Relaxed surfaces of CoInSn (Pnma)

Miller indices refer to the conventional cell with roughly a = 8.4 Å, b = 4.3 Å, c = 6.2 Å. A slab's termination, or an adsorbate's site, needn't be the most stable one. Unless it was free, the lattice is the bulk crystal's, which may come from another functional.

A (101) slab (12 Co, 12 In and 12 Sn atoms), relaxed in r2SCAN:
36
Lattice="4.3901 0 0 0 10.553 0 0 0 28.3406" pbc="T T F"
In 1.098 7.685 7.077
Sn 1.098 2.39 7.271
In 3.293 0.127 8.311
Sn 3.293 5.455 8.508
Co 3.293 8.001 8.546
Co 3.293 2.808 8.616
Co 1.098 1.228 9.678
Sn 1.098 9.124 9.739
Co 1.098 6.532 9.79
In 1.098 3.883 9.925
Sn 3.293 1.934 11.052
In 3.293 7.411 11.124
In 1.098 0.221 12.19
Sn 1.098 5.71 12.276
In 3.293 3.774 13.4
Co 3.293 1.104 13.588
Co 3.293 6.424 13.646
Sn 3.293 9.066 13.618
Sn 1.098 2.177 14.723
Co 1.098 4.818 14.695
Co 1.098 10.139 14.753
In 1.098 7.469 14.941
Sn 3.293 5.533 16.066
In 3.293 0.469 16.151
In 1.098 3.832 17.218
Sn 1.098 9.308 17.29
In 3.293 7.36 18.417
Sn 3.293 2.119 18.602
Co 3.293 4.711 18.551
Co 3.293 10.015 18.663
Co 1.098 8.434 19.726
Co 1.098 3.241 19.796
Sn 1.098 5.787 19.834
In 1.098 0.563 20.031
Sn 3.293 8.852 21.071
In 3.293 3.557 21.264

A (010) slab (12 Co, 12 In and 12 Sn atoms), relaxed in r2SCAN:
36
Lattice="6.1916 0 0 0 8.5458 0 0 0 25.3154" pbc="T T F"
Sn 1.668 3.059 7.041
In 4.776 3.262 6.994
Sn 1.428 7.332 7.041
In 4.511 7.534 6.994
Co 0.067 0.97 7.225
Co 3.029 5.243 7.225
In 1.76 1.002 9.306
Sn 4.715 1.213 9.319
In 1.336 5.275 9.306
Sn 4.573 5.486 9.319
Co 3.117 3.314 9.438
Co 6.17 7.586 9.438
Co 0.041 0.971 11.561
Sn 1.605 3.076 11.554
In 4.8 3.25 11.551
Co 3.055 5.244 11.561
Sn 1.49 7.349 11.554
In 4.487 7.522 11.551
In 1.704 1.023 13.764
Sn 4.701 1.196 13.762
Co 3.137 3.302 13.755
In 1.391 5.296 13.764
Sn 4.587 5.469 13.762
Co 6.15 7.574 13.755
Co 0.022 0.959 15.877
Co 3.074 5.232 15.877
Sn 1.619 3.06 15.995
In 4.856 3.271 16.01
Sn 1.477 7.333 15.995
In 4.431 7.544 16.01
Co 3.163 3.303 18.09
Co 6.124 7.576 18.09
In 1.681 1.012 18.32
Sn 4.764 1.214 18.275
In 1.415 5.285 18.32
Sn 4.523 5.487 18.275

A (212) slab (20 Co, 20 In and 20 Sn atoms), relaxed in r2SCAN:
60
Lattice="10.553 0 0 3.6327 10.111 0 0 0 23.3461" pbc="T T F"
In 6.632 3.177 7.043
Sn 8.742 8.352 6.997
In 3.409 8.192 7.14
In 3.53 0.769 7.163
Sn 1.311 3.153 7.245
Sn 5.413 5.818 7.224
In 10.651 5.845 7.23
Sn 8.785 0.703 7.328
Co 6.109 8.391 7.335
Co 6.234 0.644 7.446
Co 11.303 8.404 7.417
Co 0.898 0.615 7.465
In 3.472 4.626 9.12
Co 2.407 2.032 9.439
Sn 8.767 4.48 9.361
In 7.159 7.11 9.367
Sn 5.05 2.04 9.452
Co 7.654 1.988 9.519
Co 6.196 4.465 9.526
Sn 12.173 7.08 9.506
Co 11.414 4.424 9.572
Sn 5.274 9.493 9.567
In 10.278 9.452 9.633
In 10.321 1.91 9.671
Sn 5.086 5.851 11.467
In 3.378 0.718 11.578
Co 2.481 5.825 11.561
Co 7.694 5.823 11.604
Sn 8.414 0.694 11.661
Sn 1.796 3.285 11.686
In 10.356 5.695 11.684
Co 6.149 8.266 11.742
In 3.486 8.395 11.662
In 6.833 3.261 11.769
Co 11.362 8.264 11.786
Sn 8.757 8.238 11.88
In 10.442 2.068 13.676
In 3.564 4.637 13.713
Co 2.557 1.991 13.826
Sn 8.569 4.596 13.779
Sn 12.223 7.009 13.84
Co 7.647 9.624 13.821
Co 12.981 9.666 13.774
Sn 5.16 1.938 13.895
Co 7.803 1.946 13.907
In 6.684 6.979 13.98
Sn 5.076 9.609 13.985
In 10.371 9.463 14.227
Co 3.976 3.335 15.9
Co 9.312 3.363 15.881
Co 2.539 5.685 15.929
Sn 1.426 3.275 16.019
Co 7.734 5.698 16.011
Sn 8.898 0.825 16.101
In 3.192 8.244 16.117
Sn 8.429 8.271 16.123
In 6.68 3.21 16.184
In 10.434 5.897 16.207
In 3.578 0.801 16.303
Sn 5.101 5.737 16.349

A (102) slab (16 Co, 16 In and 16 Sn atoms, net moment 0.1 μB), relaxed in r2SCAN with the first 22 atoms held:
48
Lattice="4.3901 0 0 0 18.1786 0 0 0 28.2994" pbc="T T F"
Co 3.293 5.119 11.676
Sn 1.098 9.888 11.687
In 1.098 0.683 11.859
In 3.293 7.752 12.226
Co 1.098 3.317 12.408
Sn 3.293 16.726 12.397
Sn 1.098 5.837 13.049
In 1.098 14.728 12.991
Co 3.293 10.216 13.202
Co 1.098 8.363 13.793
Sn 3.293 12.742 13.946
In 3.293 3.851 14.004
Sn 1.098 1.854 14.598
Co 3.293 15.262 14.587
In 1.098 10.827 14.769
In 3.293 17.896 15.136
Sn 3.293 8.691 15.308
Co 1.098 13.46 15.319
In 1.098 6.693 15.902
Sn 1.098 15.981 15.96
Co 3.293 2.181 16.112
Co 1.098 0.328 16.704
In 1.098 13.041 7.314
Sn 3.293 10.638 8.421
Sn 1.098 0.067 8.885
Co 3.293 13.196 8.853
In 3.293 15.815 9.212
Co 1.098 11.428 9.632
In 1.098 5.166 10.105
Sn 1.098 13.953 10.175
Co 3.293 0.082 10.298
Co 1.098 16.46 10.901
Sn 3.293 2.64 10.952
In 3.293 11.949 11.157
Sn 3.293 4.673 16.825
In 3.293 13.937 17.026
Co 3.293 7.149 17.439
Sn 1.098 11.878 17.452
In 1.098 2.792 17.761
Sn 3.293 0.363 18.119
In 3.293 9.707 18.061
Co 1.098 5.419 18.246
Sn 1.098 7.819 19.016
Co 3.293 12.178 18.968
Co 1.098 10.338 19.528
In 3.293 5.32 19.772
In 1.098 13.089 20.211
Sn 3.293 10.556 20.979
